Relaxed crystal structures

RbTb2Ag3Te5 (Cmcm), relaxed in r2SCAN+rVV10:
{"group": "Cmcm", "cell": {"a": 4.531, "b": 15.961, "c": 18.348}, "sites": [["Rb", "4c", 0, 0.0566, 0.25], ["Ag", "4c", 0, 0.3351, 0.25], ["Ag", "8f", 0, 0.4154, 0.5286], ["Tb", "8f", 0, 0.1909, 0.5948], ["Te", "4c", 0, 0.7365, 0.25], ["Te", "8f", 0, 0.1746, 0.0728], ["Te", "8f", 0, 0.4397, 0.1234]]}

CsEr2Ag3Te5 (Cmcm), relaxed in r2SCAN+rVV10:
{"group": "Cmcm", "cell": {"a": 4.497, "b": 16.239, "c": 18.397}, "sites": [["Cs", "4c", 0, 0.0558, 0.25], ["Ag", "4c", 0, 0.3403, 0.25], ["Ag", "8f", 0, 0.4194, 0.5355], ["Er", "8f", 0, 0.1935, 0.5947], ["Te", "4c", 0, 0.7425, 0.25], ["Te", "8f", 0, 0.1774, 0.0706], ["Te", "8f", 0, 0.4334, 0.1187]]}
